Relaxed structures: amorphous Ge49In15Te36

A learned potential made each cell by melting and quenching, and DFT then relaxed it at 0 K.

A cell of the glass, with its volume free (Ge48In14Te35), relaxed in r2SCAN+rVV10:
97
Lattice="14.1123 0 0 0 14.1123 0 0 0 14.1123" pbc="T T T"
Ge 10.977 7.169 0.032
Ge 2.478 8.99 0.134
Te 8.162 12.284 0.107
Te 3.11 13.348 0.169
In 14.025 3.913 0.55
Ge 5.689 6.483 0.613
Ge 9.367 5.355 0.704
Te 13.509 7.05 0.716
Te 10.543 9.57 1.096
Te 7.043 1.62 1.205
In 5.751 13.097 1.345
In 14.06 0.779 1.48
Ge 6.638 8.549 1.468
Te 4.572 10.123 1.615
Ge 4.089 3.287 2.136
Te 11.27 13.933 2.36
Ge 5.865 5.002 2.535
Ge 9.519 2.286 2.612
Te 1.91 4.645 2.85
Ge 8.391 4.704 2.894
Te 13.789 10.789 2.959
In 2.499 7.958 3.126
Ge 13.569 7.981 3.314
Ge 2.383 11.58 3.485
Ge 10.945 8.353 3.582
In 3.865 1.304 3.919
Te 11.581 4.105 3.947
Ge 7.106 8.409 3.935
Ge 9.016 6.839 4.004
Ge 13.347 2.021 4.148
Te 5.61 13.232 4.125
Te 5.062 6.727 4.374
Te 8.634 11.749 4.499
Te 1.453 13.997 4.533
Ge 11.994 13.974 4.901
Te 8.354 1.902 5.217
Ge 10.566 10.186 5.314
Ge 12.706 11.499 5.302
In 5.894 10.366 5.44
In 2.693 4.938 5.58
Te 2.931 9.972 5.557
Ge 9.672 13.787 5.908
Ge 10.2 3.647 6.194
Te 4.396 2.729 6.348
Te 0.155 3.508 6.313
Ge 9.396 6.067 6.309
Te 13.47 7.713 6.703
Ge 0.161 10.408 7.083
Ge 1.81 13.724 7.286
Te 7.346 6.965 7.615
Ge 2.098 2.111 7.664
Ge 11.022 7.284 7.726
Ge 10.187 9.57 7.781
Te 5.614 12.539 7.883
Te 13.348 0.058 8.038
Te 3.143 6.292 8.02
In 11.993 2.746 8.13
Ge 6.288 9.888 8.146
In 8.263 13.601 8.143
Ge 7.072 4.172 8.327
Te 12.198 10.89 8.873
In 0.55 6.613 9.021
Ge 2.291 9.715 9.056
In 4.327 0.647 9.469
Ge 8.38 10.092 9.492
Te 7.163 1.614 9.586
Ge 4.637 9.065 9.818
In 2.855 3.555 9.852
Ge 10.917 6.193 9.959
Ge 8.766 4.952 10.136
Te 13.041 4.627 10.188
Ge 5.352 4.455 10.261
Te 2.485 12.16 10.291
Te 11.002 1.427 10.467
Te 9.226 12.388 10.514
In 14.053 13.538 10.769
Ge 5.103 6.869 10.898
Te 1.121 8.353 11.173
Ge 7.522 6.735 11.368
In 12.783 9.789 11.466
Ge 8.752 8.772 11.588
Ge 9.444 3.065 11.747
Te 0.988 1.822 11.821
Ge 11.01 7.89 11.789
Ge 6.948 13.285 11.836
Te 5.572 10.413 11.922
Ge 3.527 1.043 12.337
Ge 6.12 3.566 12.486
Ge 7.613 1.583 12.598
Ge 3.108 11.068 12.699
Te 2.344 4.995 12.84
Te 12.954 12.163 12.91
Ge 3.937 7.154 13.141
Ge 7.4 5.471 13.383
Ge 4.053 3.11 13.738
Ge 8.138 9.674 13.905
Te 10.92 3.394 13.966

A cell of the glass, with its volume free (Ge50In16Te37), relaxed in r2SCAN+rVV10:
103
Lattice="14.4571 0 0 0 14.4571 0 0 0 14.4571" pbc="T T T"
Ge 5.67 13.006 0.284
Te 11.206 5.666 0.454
Ge 12.379 0.95 0.682
Te 0.991 9.782 0.701
Ge 0.413 1.624 0.829
Te 5.311 4.209 1.399
Ge 0.629 6.211 1.434
Ge 1.466 13.816 1.361
Ge 8.011 4.393 1.653
Ge 3.465 8.871 1.675
Ge 8.254 1.93 1.806
Ge 13.638 8.247 1.99
Ge 8.499 12.224 2.239
Te 6.975 8.045 2.291
Ge 0.077 11.801 2.255
Ge 10.56 1.213 2.404
Te 14.024 4.012 2.424
Ge 10.881 9.197 2.404
Ge 6.399 13.355 2.611
Te 2.84 6.379 2.779
Ge 10.542 6.614 2.815
Ge 12.075 11.469 3.039
Ge 8.603 9.983 3.216
Ge 6.322 1.298 3.306
Ge 10.392 13.332 3.372
Te 2.833 13.996 3.617
Ge 8.203 5.945 3.664
Ge 12.262 5.215 3.989
Ge 3.466 10.067 3.992
Ge 4.797 12.186 4.053
Te 13.936 0.271 4.206
Ge 11.043 2.967 4.152
Ge 1.219 11.089 4.393
Te 14.371 8.644 4.638
In 5.429 3.982 4.789
Te 2.314 3.496 5.062
Ge 7.831 0.857 5.214
In 1.718 6.385 5.508
Te 7.365 10.068 5.53
Te 4.217 7.98 5.582
Te 11.758 10.652 5.646
Ge 9.535 13.594 5.637
Ge 12.461 1.769 5.719
Te 8.962 3.174 5.802
Ge 0.312 12.918 5.977
Ge 13.155 5.742 6.315
In 4.404 13.246 6.441
Te 10.502 6.264 6.827
Ge 11.216 0.165 7.027
Ge 8.853 11.636 6.97
Ge 13.692 3.366 7.094
Ge 12.648 12.609 7.203
Te 6.217 0.775 7.323
Ge 1.606 2.689 7.436
Te 1.922 14.347 7.621
Te 4.908 4.408 7.973
Te 1.027 9.947 8.078
In 4.914 8.486 8.279
Te 7.416 7.239 8.39
In 13.699 7.809 8.541
Te 4.599 11.326 8.532
Ge 11.049 8.076 8.739
In 7.192 12.71 8.741
Te 1.602 6.046 8.837
Ge 10.105 10.393 8.789
In 10.111 4.69 9.203
Ge 10.703 1.089 9.253
Ge 12.161 11.634 9.4
Te 12.633 3.053 9.493
Ge 2.818 3.637 9.478
In 6.261 2.821 9.829
Ge 8.872 2.593 10.192
Ge 14.446 10.984 10.305
Te 4.376 0.727 10.641
In 0.245 14.133 10.604
Te 8.619 10.723 10.917
Te 11.299 13.634 10.913
Te 10.476 6.865 11.073
In 7.653 8 11.081
Te 4.405 8.36 11.135
Ge 6.306 13.331 11.137
In 1.739 7.399 11.381
Te 13.734 8.68 11.576
In 4.694 11.245 11.682
Te 5.719 4.736 11.918
In 13.169 5.152 12.272
Te 2.087 12.196 12.346
Te 1.005 1.963 12.609
Ge 9.222 3.083 12.636
Te 11.736 2.268 12.929
Ge 3.561 1.351 13.105
Ge 7.519 13.72 13.2
Te 1.895 5.572 13.591
Ge 5.546 2.817 13.654
Ge 7.737 1.568 13.879
Ge 8.785 5.275 13.894
In 7.741 7.87 13.926
In 4.697 6.801 14.146
Te 10.313 9.367 14.234
In 9.444 12.147 14.234
Ge 3.326 13.588 14.184
Te 5.594 10.466 14.324
Te 12.245 12.87 14.432

A cell of the glass, with its volume free (Ge48In14Te35), relaxed in r2SCAN+rVV10:
97
Lattice="14.1554 0 0 0 14.1554 0 0 0 14.1554" pbc="T T T"
Ge 5.272 4.201 0.075
Te 8.726 6.441 0.283
Te 12.905 4.686 0.387
Ge 6.107 6.464 0.364
Ge 3.046 3.522 0.848
In 2.945 11.23 0.754
Te 6.716 2.196 0.992
Ge 12.929 12.967 0.965
Ge 1.784 7.169 1.212
Te 13.422 8.058 1.501
Te 5.66 11.594 1.534
Te 9.894 12.706 1.6
Ge 13.982 2.616 2.421
In 13.436 10.757 2.431
Te 5.27 6.582 2.777
Ge 2.235 3.042 3.112
Te 8.48 9.051 3.12
Te 13.748 0.066 3.339
Te 9.483 4.736 3.363
In 5.629 9.385 3.35
Te 1.949 11.347 3.483
In 7.175 3.199 3.621
In 7.966 11.863 3.569
Ge 2.281 6.946 3.675
In 10.821 0.267 3.862
In 13.745 6.825 4.1
Te 3.825 1.209 4.213
Ge 3.145 9.184 4.425
Ge 10.783 2.927 4.715
Te 13.24 3.949 4.695
Te 7.762 0.606 4.805
Ge 2.843 4.775 4.793
Ge 12.388 10.448 4.898
Ge 5.022 3.609 5.066
Te 11.687 7.996 5.61
Te 10.349 12.001 5.601
In 8.695 9.32 6.024
Te 6.183 11.491 6.039
In 2.048 0.818 6.403
Te 5.329 7.363 6.421
Ge 1.9 9.154 6.542
Ge 9.395 5.972 6.624
Ge 14.057 10.64 6.73
Ge 1.829 4.506 7.101
Te 12.411 0.293 7.312
Te 10.152 3.385 7.34
Ge 0.478 12.97 7.331
Ge 5.866 3.651 7.427
In 6.843 1.184 7.483
Ge 7.066 5.796 7.649
Ge 1.534 6.986 7.725
Ge 0.19 2.419 7.751
Ge 5.673 9.619 7.76
Te 4.36 13.91 7.97
Ge 12.595 4.152 8.333
Ge 3.719 3.797 8.563
Te 3.244 10.383 8.553
In 13.207 6.99 8.738
Ge 9.516 9.78 8.826
Te 10.225 7.043 9.022
Te 12.85 9.971 8.95
Te 8.388 13.684 9.234
Ge 3.487 1.573 9.633
Ge 2.686 8.059 9.699
Ge 7.199 9.248 9.677
In 11.044 0.559 9.819
Ge 6.887 6.844 9.88
Te 1.032 12.991 9.889
Ge 1.053 1.493 9.958
Ge 4.611 6.973 10.746
Te 11.86 3.179 10.754
Ge 3.574 4.837 10.752
Te 7.979 3.594 11.144
Ge 14.049 6.569 11.282
Ge 8.864 6.215 11.423
Ge 10.014 10.373 11.388
Ge 14.048 10.583 11.447
Ge 4.811 1.357 11.719
Ge 1.305 4.581 11.71
Ge 1.35 8.529 11.717
Te 4.855 11.881 11.79
In 6.953 13.85 11.84
Ge 5.396 3.671 11.897
Te 11.318 12.773 11.949
Ge 6.355 9.804 11.964
Ge 0.209 2.292 12.158
Ge 11.917 6.32 12.54
Te 11.992 9.218 12.727
Ge 4.965 7.985 12.928
Ge 9.373 14.014 13.434
Te 8.427 10.181 13.497
Te 0.938 12.622 13.486
Te 2.916 1.252 13.616
Ge 2.793 8.787 13.787
In 8.899 3.635 13.98
Te 11.017 1.865 14.109
Ge 1.367 5.075 14.115

A cell of the glass, with its volume free (Ge50In16Te37), relaxed in r2SCAN+rVV10:
103
Lattice="14.3846 0 0 0 14.3846 0 0 0 14.3846" pbc="T T T"
Te 13.783 13.111 0.02
Ge 11.228 0.805 0.232
In 12.605 7.034 0.218
In 1.569 0.445 0.471
Te 4.572 2.817 0.935
In 2.519 9.768 1.016
Ge 8.631 7.074 1.116
Ge 9.763 10.722 1.229
Te 12.863 2.961 1.288
Ge 6.239 6.61 1.287
Ge 2.054 4.174 1.749
Ge 10.71 4.348 1.921
Ge 6.391 4.293 2.119
Te 11.799 9.262 2.093
Ge 4.971 10.376 2.124
Ge 8.588 3.065 2.175
Te 7.04 14.189 2.327
Te 14.305 6.438 2.501
Ge 4.108 0.455 2.951
Te 1.509 1.752 2.967
Ge 9.939 7.596 3.111
Ge 5.355 8.087 3.072
Ge 1.211 8.688 3.12
Ge 8.664 10.916 3.407
Ge 6.482 11.939 3.498
Te 13.996 13.102 3.473
Ge 2.998 5.077 3.927
Te 11.114 0.723 3.992
Ge 10.901 5.55 4.084
Ge 3.167 7.506 4.12
Ge 5.257 4.199 4.279
Ge 8.863 2.06 4.455
Te 3.162 12.451 4.518
In 10.342 12.453 4.682
Ge 8.805 8.891 4.789
Ge 4.759 1.883 4.895
Ge 12.783 11.348 5.012
Ge 6.696 7.72 5.081
Ge 14.23 9.304 5.115
In 12.918 6.912 5.306
Ge 9.096 4.383 5.395
In 1.069 14.275 5.649
Ge 6.909 1.061 5.659
Ge 6.806 5.347 5.806
Ge 6.83 12.979 5.823
Ge 2.18 4.205 6.092
Te 13.96 4.399 6.407
Ge 2.832 1.839 6.472
Ge 3.243 7.889 6.573
Ge 4.665 12.072 6.621
Te 10.45 8.562 6.844
Te 5.483 9.288 6.872
Ge 1.302 9.351 7.164
Te 9.022 12.512 7.213
In 11.129 0.737 7.318
Te 13.271 12.52 7.339
Ge 3.545 5.6 7.652
Te 10.25 4.427 7.788
Te 6.581 2.047 8.147
Ge 5.997 4.874 8.133
Ge 3.401 13.14 8.414
Ge 9.206 6.812 8.537
Te 14.114 7.976 8.72
Ge 2.078 11.067 8.896
Te 0.208 1.146 8.999
Ge 2.867 1.335 8.956
In 12.373 10.331 9.06
In 14.186 3.967 9.302
Ge 6.703 7.188 9.263
In 8.819 2.809 9.906
Te 7.496 9.866 9.855
Te 2.452 5.019 10.082
Te 3.501 9.177 10.208
Te 5.375 12.953 10.182
Te 10.256 0.404 10.386
Te 10.756 7.01 10.637
Te 0.273 11.797 10.631
In 10.175 9.847 10.803
Ge 3.443 0.217 11.429
In 1.538 7.423 11.516
Ge 5.414 10.593 11.487
Te 5.547 1.995 11.65
Ge 0.1 0.238 11.674
Te 12.388 3.813 11.657
Te 6.394 5.864 11.803
In 9.278 4.718 12.031
Ge 12.083 1.14 12.144
Te 11.481 11.709 12.442
Te 13.585 8.662 12.532
Te 1.516 2.488 12.787
Ge 4.187 4.003 12.811
Te 7.773 12.682 12.764
In 0.991 10.943 13.355
Ge 5.427 7.697 13.561
Ge 14.167 4.479 13.821
Te 8.745 9.06 13.802
In 6.205 0.357 14
Te 3.687 13.14 13.955
Te 8.804 2.067 14.119
Te 2.891 6.985 14.121
In 6.266 10.554 14.168
Ge 10.292 5.703 14.332
Ge 9.969 12.849 14.286

A cell of the glass, with its volume free (Ge48In14Te35), relaxed in r2SCAN+rVV10:
97
Lattice="14.0926 0 0 0 14.0926 0 0 0 14.0926" pbc="T T T"
Te 1.919 0.043 0.035
Ge 0.638 11.801 0.077
Ge 6.363 2.514 0.299
Te 2.841 4.917 0.918
Te 10.936 10.757 0.864
Te 6.678 6.675 0.968
Ge 12.653 12.735 1.002
Te 3.606 9.217 1.052
Ge 11.128 2.555 1.43
In 8.842 12.618 1.648
Te 5.874 12.709 1.743
Ge 1.491 10.574 2.038
Ge 5.938 1.147 2.291
In 1.046 1.631 2.302
Te 13.294 3.754 2.281
In 13.375 8.943 2.439
Te 7.581 9.424 2.725
Te 11.117 7.076 2.827
Ge 2.826 12.547 2.818
In 4.214 6.779 2.958
Te 3.73 2.181 3.132
Ge 12.71 13.011 3.42
Ge 9.745 2.331 3.641
Te 1.437 7.594 4.161
Ge 12.394 10.691 4.211
Ge 7.348 1.638 4.27
Ge 9.213 12.81 4.283
Ge 9.304 8.288 4.43
Te 0.914 13.788 4.426
Ge 11.06 0.355 4.505
Ge 5.624 8.927 4.498
Te 7.905 5.879 4.802
Te 4.044 11.135 4.793
Ge 4.239 4.893 5.09
In 12.253 5.603 5.067
Ge 10.108 10.673 5.141
Te 1.714 3.886 5.196
Ge 10.013 4.188 5.312
Ge 5.769 2.999 5.763
Ge 7.67 13.804 5.853
Ge 0.55 6.086 6.233
In 2.515 9.16 6.435
Te 13.768 10.465 6.388
Te 4.259 0.95 6.622
Te 7.105 9.757 6.607
Ge 5.771 12.343 6.833
Ge 11.676 0.446 6.883
Ge 1.362 1.889 7.118
Te 4.291 6.633 7.096
Ge 7.049 6.481 7.411
Te 10.652 7.001 7.411
Ge 9.294 0.739 7.502
Ge 9.241 3.206 7.481
Te 12.816 2.789 7.628
Ge 6.935 3.96 7.665
Te 10.086 11.281 7.706
In 12.879 12.61 8.23
Te 1.814 12.723 8.226
In 11.903 9.215 8.461
Te 2.515 3.472 9.044
Ge 2.686 10.198 9.061
Ge 4.751 0.975 9.291
Ge 1.094 5.914 9.305
In 5.862 9.685 9.501
Te 6.461 13.01 9.61
Ge 8.723 0.253 9.83
Ge 6.019 3.092 9.762
Ge 9.963 3.761 9.826
Te 0.3 9.009 9.889
In 9.85 6.415 10.147
Ge 12.191 2.76 10.273
Ge 2.747 13.836 10.411
Te 7.042 6.936 10.683
Ge 8.554 10.461 10.718
Ge 8.138 2.441 10.811
Ge 12.212 12.585 10.849
Te 3.095 7.05 10.956
In 4.975 4.918 11.339
Te 10.723 8.924 11.268
Ge 9.765 12.672 11.293
Te 13.627 4.733 11.405
Ge 12.825 0.743 11.72
Ge 1.995 3.509 11.732
Ge 1.172 1.139 11.824
Te 3.286 11.585 11.751
In 13.484 10.561 12.171
Te 4.996 1.25 12.59
Ge 5.706 8.216 12.92
In 5.639 12.604 12.948
Ge 8.478 2.205 13.192
Te 7.417 10.339 13.175
Ge 9.368 13.973 13.463
In 2.111 7.294 13.64
Te 10.191 4.126 13.675
Te 13.487 7.926 13.761
Ge 11.663 0.616 13.978
Ge 5.277 4.726 13.965

A cell of the glass, with its volume free (Ge50In16Te37), relaxed in r2SCAN+rVV10:
103
Lattice="14.4541 0 0 0 14.4541 0 0 0 14.4541" pbc="T T T"
Te 13.828 12.653 0.136
Te 8.592 6.296 0.231
Ge 1.878 2.887 0.305
In 2.316 13.177 0.398
Ge 0.788 6.479 0.502
Ge 2.021 8.687 0.483
Te 4.614 8.597 1.085
In 9.506 8.755 1.207
Te 5.295 14.412 1.208
Te 13.912 2.802 1.259
Te 10.327 2.64 1.735
In 9.639 12.829 1.917
In 3.86 2.413 2.046
Te 7.612 10.762 1.964
Ge 12.345 12.297 2.285
Ge 14.134 5.154 2.447
Ge 9.167 4.992 2.501
Te 6.347 3.715 2.588
Ge 1.277 9.77 2.591
Ge 11.675 5.712 3.012
Te 3.194 5.961 2.986
Te 2.696 11.972 3.102
Ge 13.36 10.205 3.25
Te 11.344 8.369 3.509
Te 13.381 14.255 3.765
Te 8.219 0.132 3.927
Te 7.354 7.424 4.095
Ge 5.422 5.555 4.265
Ge 10.356 1.608 4.477
Te 3.476 1.028 4.552
In 2.075 8.162 4.578
In 1.105 4.483 4.674
In 6.373 2.178 5.318
Te 10.327 11.742 5.309
Te 5.961 12.099 5.27
In 1.074 13.012 5.317
Ge 11.418 4.855 5.456
Ge 11.557 14.157 5.749
Te 14.105 10.431 5.815
Te 13.233 2.979 5.953
Te 9.157 3.488 5.991
In 6.575 9.448 5.951
Ge 2.982 3.168 6.06
Ge 8.226 13.269 6.34
Ge 5.023 4.636 6.593
Te 0.732 6.59 6.608
Te 3.878 8.819 6.788
In 7.981 6.192 7.097
Ge 11.626 10.076 7.079
In 4.442 13.915 7.291
Te 11.248 6.604 7.428
Ge 3.247 6.266 7.467
Ge 13.003 13.95 7.744
Ge 1.085 14.143 7.822
Ge 2.415 1.909 8.148
Te 8.378 9.28 8.081
Te 6.415 1.44 8.404
Ge 13.191 3.292 8.571
Ge 12.334 11.833 8.763
In 2.227 10.539 8.919
Ge 12.139 1.201 9.206
Te 5.014 11.908 9.374
Te 9.604 1.191 9.502
Ge 11.68 4.998 9.487
Ge 4.343 2.197 9.784
Ge 0.853 2.916 9.772
Ge 6.181 8.632 9.824
Ge 2.935 6.316 9.93
Te 13.816 8.523 9.87
Te 10.014 12.348 9.958
Te 7.017 5.902 10.148
Ge 1.19 13.373 10.224
Ge 4.686 4.649 10.5
Ge 9.711 3.744 10.599
Ge 3.529 8.566 10.764
In 10.435 9.315 10.762
Ge 13.659 12.002 10.843
Ge 1.143 5.024 10.993
Ge 13.397 6.201 10.968
Ge 3.501 12.994 11.17
Ge 0.59 1.034 11.399
Ge 12.65 0.862 11.542
In 9.722 6.439 11.785
Ge 4.072 0.847 11.861
Ge 14.28 9.973 12.019
Ge 11.655 13.124 12.042
Te 7.478 9.139 12.167
Te 11.595 3.106 12.487
Te 7.652 13.194 12.466
Ge 2.181 9.577 12.61
Te 7.455 2.864 12.935
In 5.036 7.696 12.873
Te 4.576 4.842 13.201
Ge 3.548 11.552 13.168
Ge 6.062 0.677 13.278
Ge 2.084 0.956 13.328
Ge 1.914 4.899 13.389
Te 12.913 6.746 13.564
Te 10.775 10.331 13.715
Ge 9.664 1.799 13.793
Ge 9.875 13.733 13.803
In 6.077 11.064 13.918
Ge 13.264 9.556 14.266
